Relaxed structures from a DFT study of these cases:
- the reaction HfI4 → HfI3* + I* on bare W(110)
- HfI4 adsorbed on bare W(110)

They can include metastable forms and reference structures, such as a clean host or a free molecule. Learned potentials proposed many of the starting structures, and made any amorphous part.

A slab (HfI4W64), relaxed in r2SCAN+rVV10 with the first 32 atoms held:
69
Lattice="10.9511 0 0 -3.6504 10.3248 0 0 0 25" pbc="T T F"
W 0.913 1.291 6
W 3.65 1.291 6
W 6.388 1.291 6
W 9.126 1.291 6
W 0 3.872 6
W 2.738 3.872 6
W 5.476 3.872 6
W 8.213 3.872 6
W -0.913 6.453 6
W 1.825 6.453 6
W 4.563 6.453 6
W 7.301 6.453 6
W -1.825 9.034 6
W 0.913 9.034 6
W 3.65 9.034 6
W 6.388 9.034 6
W 0 0 8.235
W 2.738 0 8.235
W 5.476 0 8.235
W 8.213 0 8.235
W -0.913 2.581 8.235
W 1.825 2.581 8.235
W 4.563 2.581 8.235
W 7.301 2.581 8.235
W -1.825 5.162 8.235
W 0.913 5.162 8.235
W 3.65 5.162 8.235
W 6.388 5.162 8.235
W -2.738 7.744 8.235
W 0 7.744 8.235
W 2.738 7.744 8.235
W 5.476 7.744 8.235
W 1.817 6.459 10.45
W 0.914 1.283 10.483
W 3.647 1.287 10.485
W 6.378 1.299 10.482
W 9.118 1.295 10.48
W -0.011 3.854 10.456
W 2.732 3.856 10.468
W 5.473 3.874 10.478
W 8.202 3.879 10.483
W -0.907 6.45 10.481
W 4.576 6.463 10.468
W 7.303 6.458 10.484
W -1.808 9.022 10.483
W 0.917 9.03 10.481
W 6.396 9.035 10.483
W 3.663 9.05 10.455
W 5.447 0.043 12.628
W 8.201 0.014 12.639
W 7.305 2.579 12.642
W 10.022 2.589 12.64
W 0.881 5.136 12.634
W 3.614 5.188 12.608
W 9.076 5.175 12.629
W -2.727 7.742 12.646
W 2.752 7.783 12.635
W -3.632 10.312 12.623
W -0.908 10.315 12.646
W 1.843 2.535 12.657
W 4.569 2.592 12.688
W 6.38 5.153 12.687
W 5.524 7.743 12.658
W 0.042 7.714 12.792
Hf 2.032 6.306 14.844
I 0.615 3.578 15.079
I 4.627 4.47 15.127
I 4.128 8.549 15.082
I -0.201 7.877 15.673

A slab (HfI4W64), relaxed in r2SCAN+rVV10 with the first 32 atoms held:
69
Lattice="10.9511 0 0 -3.6504 10.3248 0 0 0 25" pbc="T T F"
W 0.913 1.291 6
W 3.65 1.291 6
W 6.388 1.291 6
W 9.126 1.291 6
W 0 3.872 6
W 2.738 3.872 6
W 5.476 3.872 6
W 8.213 3.872 6
W -0.913 6.453 6
W 1.825 6.453 6
W 4.563 6.453 6
W 7.301 6.453 6
W -1.825 9.034 6
W 0.913 9.034 6
W 3.65 9.034 6
W 6.388 9.034 6
W 0 0 8.235
W 2.738 0 8.235
W 5.476 0 8.235
W 8.213 0 8.235
W -0.913 2.581 8.235
W 1.825 2.581 8.235
W 4.563 2.581 8.235
W 7.301 2.581 8.235
W -1.825 5.162 8.235
W 0.913 5.162 8.235
W 3.65 5.162 8.235
W 6.388 5.162 8.235
W -2.738 7.744 8.235
W 0 7.744 8.235
W 2.738 7.744 8.235
W 5.476 7.744 8.235
W 0.906 1.295 10.478
W 3.641 1.274 10.457
W 6.381 1.283 10.476
W 9.119 1.295 10.474
W -0.002 3.874 10.487
W 2.741 3.868 10.48
W 5.472 3.875 10.453
W 8.218 3.881 10.476
W 1.837 6.445 10.479
W -0.908 6.454 10.484
W 4.568 6.451 10.479
W 7.313 6.468 10.457
W -1.833 9.04 10.464
W 0.914 9.029 10.484
W 3.647 9.035 10.488
W 6.382 9.039 10.478
W 2.716 0.006 12.634
W 10.942 0.007 12.635
W 1.778 2.603 12.63
W 4.539 2.563 12.637
W 0.922 5.171 12.646
W 6.397 5.191 12.637
W 0.016 7.732 12.624
W 2.732 7.732 12.646
W 5.44 7.781 12.63
W 8.2 7.761 12.634
W 8.22 0.005 12.654
W 7.292 2.588 12.677
W 10.036 2.574 12.654
W -1.775 5.158 12.661
W 1.847 10.279 12.661
W 3.683 5.139 12.773
Hf 5.552 3.818 14.869
I 4.134 0.967 15.014
I 7.763 6.106 15.015
I 7.873 2.174 15.462
I 3.322 5.396 15.65

A slab (HfI4W64), relaxed in r2SCAN+rVV10 with the first 32 atoms held:
69
Lattice="10.9511 0 0 -3.6504 10.3248 0 0 0 25" pbc="T T F"
W 0.913 1.291 6
W 3.65 1.291 6
W 6.388 1.291 6
W 9.126 1.291 6
W 0 3.872 6
W 2.738 3.872 6
W 5.476 3.872 6
W 8.213 3.872 6
W -0.913 6.453 6
W 1.825 6.453 6
W 4.563 6.453 6
W 7.301 6.453 6
W -1.825 9.034 6
W 0.913 9.034 6
W 3.65 9.034 6
W 6.388 9.034 6
W 0 0 8.235
W 2.738 0 8.235
W 5.476 0 8.235
W 8.213 0 8.235
W -0.913 2.581 8.235
W 1.825 2.581 8.235
W 4.563 2.581 8.235
W 7.301 2.581 8.235
W -1.825 5.162 8.235
W 0.913 5.162 8.235
W 3.65 5.162 8.235
W 6.388 5.162 8.235
W -2.738 7.744 8.235
W 0 7.744 8.235
W 2.738 7.744 8.235
W 5.476 7.744 8.235
W 0.919 1.305 10.465
W 3.644 1.291 10.483
W 6.395 1.29 10.483
W 9.119 1.276 10.465
W 0.021 3.89 10.466
W 2.736 3.878 10.481
W 5.483 3.867 10.48
W 8.211 3.879 10.473
W 4.553 6.443 10.475
W 7.3 6.45 10.483
W -0.912 6.456 10.483
W 1.836 6.463 10.475
W -1.823 9.027 10.472
W 0.905 9.039 10.48
W 3.652 9.028 10.481
W 6.367 9.016 10.466
W 5.472 0.002 12.622
W -0.87 2.639 12.601
W 4.567 2.579 12.622
W 3.643 5.148 12.637
W 6.392 5.145 12.64
W -0.004 7.761 12.64
W 2.745 7.758 12.637
W 7.258 10.267 12.602
W 8.21 0.022 12.705
W 1.828 2.559 12.704
W 7.283 2.585 12.686
W 0.931 5.166 12.663
W 9.077 5.197 12.673
W -2.689 7.708 12.673
W 5.457 7.739 12.663
W -0.895 10.321 12.687
Hf 10.494 1.29 14.877
I -0.579 4.355 15.059
I 6.966 8.551 15.059
I 2.417 1.408 15.35
I 7.621 1.176 15.351

A slab (HfI4W64), relaxed in r2SCAN+rVV10 with the first 32 atoms held:
69
Lattice="10.9511 0 0 -3.6504 10.3248 0 0 0 25" pbc="T T F"
W 0.913 1.291 6
W 3.65 1.291 6
W 6.388 1.291 6
W 9.126 1.291 6
W 0 3.872 6
W 2.738 3.872 6
W 5.476 3.872 6
W 8.213 3.872 6
W -0.913 6.453 6
W 1.825 6.453 6
W 4.563 6.453 6
W 7.301 6.453 6
W -1.825 9.034 6
W 0.913 9.034 6
W 3.65 9.034 6
W 6.388 9.034 6
W 0 0 8.235
W 2.738 0 8.235
W 5.476 0 8.235
W 8.213 0 8.235
W -0.913 2.581 8.235
W 1.825 2.581 8.235
W 4.563 2.581 8.235
W 7.301 2.581 8.235
W -1.825 5.162 8.235
W 0.913 5.162 8.235
W 3.65 5.162 8.235
W 6.388 5.162 8.235
W -2.738 7.744 8.235
W 0 7.744 8.235
W 2.738 7.744 8.235
W 5.476 7.744 8.235
W 0.9 1.276 10.456
W 3.645 1.293 10.48
W 6.376 1.3 10.479
W 9.12 1.29 10.484
W -0.005 3.862 10.475
W 2.741 3.869 10.453
W 5.471 3.876 10.48
W 8.216 3.869 10.488
W -0.906 6.448 10.474
W 7.308 6.449 10.479
W 1.833 6.461 10.475
W 4.573 6.47 10.456
W -1.819 9.029 10.479
W 0.916 9.033 10.488
W 3.649 9.04 10.484
W 6.396 9.029 10.464
W 5.48 0.012 12.647
W 8.196 0.012 12.624
W 1.816 2.553 12.637
W 7.291 2.573 12.647
W 6.434 5.141 12.631
W 3.674 5.181 12.637
W -2.726 7.736 12.636
W 5.496 7.737 12.633
W -3.638 10.307 12.633
W -0.877 10.289 12.631
W 9.989 2.586 12.661
W -1.823 5.17 12.654
W 0.92 5.157 12.676
W -0.006 7.74 12.654
W 2.716 7.789 12.66
W 4.53 2.605 12.774
Hf 2.659 3.929 14.87
I 0.451 1.636 15.016
I 4.083 6.773 15.015
I 0.337 5.569 15.461
I 4.893 2.349 15.65

A slab (HfI4W64), relaxed in r2SCAN+rVV10 with the first 32 atoms held:
69
Lattice="10.9511 0 0 -3.6504 10.3248 0 0 0 25" pbc="T T F"
W 0.913 1.291 6
W 3.65 1.291 6
W 6.388 1.291 6
W 9.126 1.291 6
W 0 3.872 6
W 2.738 3.872 6
W 5.476 3.872 6
W 8.213 3.872 6
W -0.913 6.453 6
W 1.825 6.453 6
W 4.563 6.453 6
W 7.301 6.453 6
W -1.825 9.034 6
W 0.913 9.034 6
W 3.65 9.034 6
W 6.388 9.034 6
W 0 0 8.235
W 2.738 0 8.235
W 5.476 0 8.235
W 8.213 0 8.235
W -0.913 2.581 8.235
W 1.825 2.581 8.235
W 4.563 2.581 8.235
W 7.301 2.581 8.235
W -1.825 5.162 8.235
W 0.913 5.162 8.235
W 3.65 5.162 8.235
W 6.388 5.162 8.235
W -2.738 7.744 8.235
W 0 7.744 8.235
W 2.738 7.744 8.235
W 5.476 7.744 8.235
W 5.484 3.874 10.449
W 0.911 1.289 10.48
W 3.642 1.272 10.469
W 6.383 1.285 10.478
W 9.117 1.299 10.481
W 0.002 3.87 10.481
W 2.733 3.862 10.467
W 8.222 3.884 10.466
W 1.83 6.445 10.478
W -0.908 6.454 10.474
W 4.567 6.463 10.484
W 7.306 6.476 10.462
W -1.823 9.03 10.475
W 0.911 9.023 10.478
W 3.655 9.033 10.498
W 6.389 9.048 10.477
W 10.945 0.001 12.629
W 4.512 2.56 12.611
W 10.035 2.575 12.631
W -1.819 5.148 12.648
W 0.909 5.168 12.63
W 6.43 5.162 12.631
W 0.008 7.747 12.636
W 8.204 7.724 12.624
W 8.254 0.004 12.674
W 1.759 2.613 12.673
W 7.266 2.616 12.718
W 3.689 5.14 12.679
W 2.7 7.732 12.675
W 5.486 7.737 12.699
W -0.889 10.32 12.66
W 1.862 10.296 12.676
Hf 5.551 3.805 14.865
I 3.109 1.757 15.017
I 3.991 6.856 15.031
I 6.988 0.892 15.073
I 6.5 4.495 17.355

A slab (HfI4W64), relaxed in r2SCAN+rVV10 with the first 32 atoms held:
69
Lattice="10.9511 0 0 -3.6504 10.3248 0 0 0 25" pbc="T T F"
W 0.913 1.291 6
W 3.65 1.291 6
W 6.388 1.291 6
W 9.126 1.291 6
W 0 3.872 6
W 2.738 3.872 6
W 5.476 3.872 6
W 8.213 3.872 6
W -0.913 6.453 6
W 1.825 6.453 6
W 4.563 6.453 6
W 7.301 6.453 6
W -1.825 9.034 6
W 0.913 9.034 6
W 3.65 9.034 6
W 6.388 9.034 6
W 0 0 8.235
W 2.738 0 8.235
W 5.476 0 8.235
W 8.213 0 8.235
W -0.913 2.581 8.235
W 1.825 2.581 8.235
W 4.563 2.581 8.235
W 7.301 2.581 8.235
W -1.825 5.162 8.235
W 0.913 5.162 8.235
W 3.65 5.162 8.235
W 6.388 5.162 8.235
W -2.738 7.744 8.235
W 0 7.744 8.235
W 2.738 7.744 8.235
W 5.476 7.744 8.235
W 0.914 1.284 10.481
W 3.629 1.272 10.466
W 6.391 1.285 10.473
W 9.118 1.296 10.48
W 0.007 3.871 10.483
W 2.731 3.856 10.466
W 5.482 3.886 10.465
W 8.207 3.872 10.483
W -0.904 6.448 10.48
W 1.823 6.46 10.472
W 4.584 6.471 10.465
W 7.299 6.459 10.481
W -1.836 9.024 10.475
W 0.913 9.031 10.484
W 3.651 9.037 10.484
W 6.399 9.045 10.475
W 0.008 0.015 12.638
W 8.209 0.017 12.64
W 4.521 2.523 12.603
W 10.033 2.584 12.622
W -1.822 5.16 12.623
W 3.693 5.22 12.601
W 0.005 7.727 12.639
W 8.206 7.729 12.636
W 1.822 2.604 12.706
W 7.319 2.577 12.686
W 6.391 5.141 12.705
W 0.894 5.166 12.687
W 5.495 7.749 12.661
W 2.689 7.778 12.673
W -0.931 10.32 12.662
W 1.875 10.289 12.673
Hf 4.121 3.877 14.877
I 4.223 0.814 15.057
I 3.996 6.941 15.057
I 1.246 3.771 15.354
I 6.991 3.988 15.356

A slab (HfI4W64), relaxed in r2SCAN+rVV10 with the first 32 atoms held:
69
Lattice="10.9511 0 0 -3.6504 10.3248 0 0 0 25" pbc="T T F"
W 0.913 1.291 6
W 3.65 1.291 6
W 6.388 1.291 6
W 9.126 1.291 6
W 0 3.872 6
W 2.738 3.872 6
W 5.476 3.872 6
W 8.213 3.872 6
W -0.913 6.453 6
W 1.825 6.453 6
W 4.563 6.453 6
W 7.301 6.453 6
W -1.825 9.034 6
W 0.913 9.034 6
W 3.65 9.034 6
W 6.388 9.034 6
W 0 0 8.235
W 2.738 0 8.235
W 5.476 0 8.235
W 8.213 0 8.235
W -0.913 2.581 8.235
W 1.825 2.581 8.235
W 4.563 2.581 8.235
W 7.301 2.581 8.235
W -1.825 5.162 8.235
W 0.913 5.162 8.235
W 3.65 5.162 8.235
W 6.388 5.162 8.235
W -2.738 7.744 8.235
W 0 7.744 8.235
W 2.738 7.744 8.235
W 5.476 7.744 8.235
W 3.633 1.272 10.446
W 5.48 3.879 10.446
W 0.908 1.287 10.478
W 6.393 1.297 10.459
W 9.118 1.3 10.484
W -0.002 3.868 10.492
W 2.73 3.865 10.47
W 8.206 3.883 10.488
W -0.918 6.442 10.477
W 1.826 6.451 10.485
W 4.571 6.463 10.473
W 7.31 6.462 10.479
W -1.82 9.037 10.469
W 0.917 9.027 10.474
W 3.65 9.039 10.485
W 6.39 9.035 10.476
W 2.713 0.036 12.618
W 8.228 0.004 12.634
W 4.552 2.516 12.571
W 10.022 2.579 12.636
W 5.432 7.786 12.642
W 1.818 10.319 12.647
W 7.294 10.323 12.641
W 1.84 2.587 12.692
W 7.263 2.577 12.746
W -1.776 5.13 12.666
W 0.905 5.184 12.664
W 3.685 5.164 12.693
W 6.364 5.162 12.698
W -0.007 7.747 12.655
W 2.78 7.737 12.666
W -2.744 7.768 12.652
Hf 5.205 3.757 14.815
I 7.818 6.164 14.955
I 1.385 8.678 14.975
I 2.245 4.387 15.161
I 7.484 2.257 15.645
